Relaxed structures from a DFT study of these cases:
- an inhibitor layer of ethanol (bound by EtOH + OH* → C2H5O* + H2O) on amorphous WO3 with 4.1 OH per nm² (a model of tungsten's native oxide)
- a full inhibitor layer of ethanol (bound by EtOH + OH* → C2H5O* + H2O) on amorphous WO3 with 4.1 OH per nm² (a model of tungsten's native oxide)

They can include metastable forms and reference structures, such as a clean host or a free molecule. Learned potentials proposed many of the starting structures, and made any amorphous part.

A slab (C8H22O75W24), relaxed in r2SCAN+rVV10 with the first 41 atoms held:
129
Lattice="13 0 0 -6.5 11.2583 0 0 0 30" pbc="T T F"
O 9.265 6.312 6
O 4.03 7.802 6.834
O 5.083 1.396 6.901
O 6.802 7.093 6.995
W 8.525 6.497 7.505
O 9.619 2.319 7.848
W 5.19 7.299 7.954
O -4.59 11.031 8.09
O 8.461 4.839 8.161
O -3.351 7.589 8.39
W 5.209 1.922 8.495
O -0.436 8.037 8.541
O 4.078 3.421 8.591
O 6.772 2.964 8.651
O 0 2.267 8.779
O 4.562 5.848 8.786
O 1.914 5.646 9.039
W 8.707 3.062 9.056
O 5.324 8.605 9.173
O 6.236 0.538 9.312
O -2.498 9.727 9.434
O 3.776 1.086 9.534
O 7.17 6.813 9.628
W -1.751 8.041 9.59
W 3.143 4.679 9.686
W -3.952 10.958 9.659
O -5.116 9.355 10.006
O -2.032 6.262 10.066
O 8.383 1.628 10.191
O 9.856 3.882 10.182
O 2.038 3.284 10.321
W 0.402 2.379 10.408
O 1.269 0.734 10.642
W 6.707 8.163 10.662
O -0.513 4.042 10.75
W 7.045 0.512 11.014
O 11.819 1.503 11.228
O 2.555 7.682 11.188
O 1.342 10.29 11.179
O 3.686 5.254 11.291
O -0.996 8.367 11.286
O 5.692 9.828 11.323
W -1.93 4.947 11.449
O 5.268 7.292 11.632
O 5.368 0.159 11.743
O -3.508 10.389 11.777
O 9.242 5.733 11.982
O 7.741 7.869 12.191
W 5.124 11.233 12.223
W 3.582 7.044 12.366
O 7.206 1.672 12.501
O -0.991 6.107 12.462
O 3.228 1.685 12.62
O 3.469 10.967 12.698
O 10.634 3.757 12.79
W 3.876 0.148 12.938
O 0.596 2.835 12.918
W -0.708 8.138 13.189
O 1.026 8.688 13.277
W 8.755 6.77 13.354
O -2.72 7.677 13.402
O 2.336 6.02 13.478
O 3.594 8.43 13.582
O -1.368 9.667 13.677
O 6.109 11.225 13.681
O 7.2 5.877 13.999
O 4.621 5.812 14.07
O 5.278 0.903 14.24
W 6.785 1.867 14.336
O 6.085 3.471 14.347
O 7.907 0.009 14.393
O 8.612 2.811 14.354
W 2.342 9.748 14.403
O -3.732 10.894 14.509
W 0.685 3.236 14.599
O 9.612 5.415 14.562
O 10.919 1.758 14.72
W 10.131 3.657 14.69
O 2.576 3.488 14.769
O -0.941 4.049 14.88
O -0.563 7.303 14.9
O 8.213 8.172 14.85
W 3.058 5.297 15.08
O 3.932 10.432 15.327
W 6.078 5.44 15.42
H 0.453 5.804 15.402
O 0.413 1.754 15.544
O 1.082 5.065 15.565
W -4.673 9.784 15.598
W 11.723 0.443 15.681
O 1.723 9.017 15.804
H -2.295 7.01 15.975
C -1.384 7.611 16.045
H -1.661 8.666 15.988
O 4.44 4.623 16.145
O 6.688 10.418 16.094
O 7.045 1.793 16.218
O 2.952 6.702 16.26
O 6.061 6.914 16.268
H -0.363 10.513 16.385
O 10.028 3.628 16.53
H 7.247 3.511 16.562
O 7.173 4.492 16.591
H 8.313 0.348 16.952
O -3.765 9.596 17.028
C 7.359 0.817 17.211
O 11.349 0.894 17.28
C -0.634 7.333 17.324
C -0.254 11.061 17.321
H -0.384 6.275 17.425
H 0.284 7.919 17.355
H 4.512 8.435 17.526
H 5.298 0.288 17.555
H -1.338 3.931 17.708
C 10.585 4.137 17.726
H -2.565 5.222 17.716
C 3.108 6.82 17.679
H 2.847 8.96 17.843
H 3.835 6.054 17.972
H 7.496 1.364 18.148
H 2.143 6.583 18.136
C 3.592 8.199 18.06
H -0.022 10.346 18.112
H -1.267 7.618 18.167
H 10.065 2.419 18.898
C 9.917 3.498 18.92
H 8.85 3.725 18.918
H 3.803 8.205 19.131
H 10.353 3.894 19.839
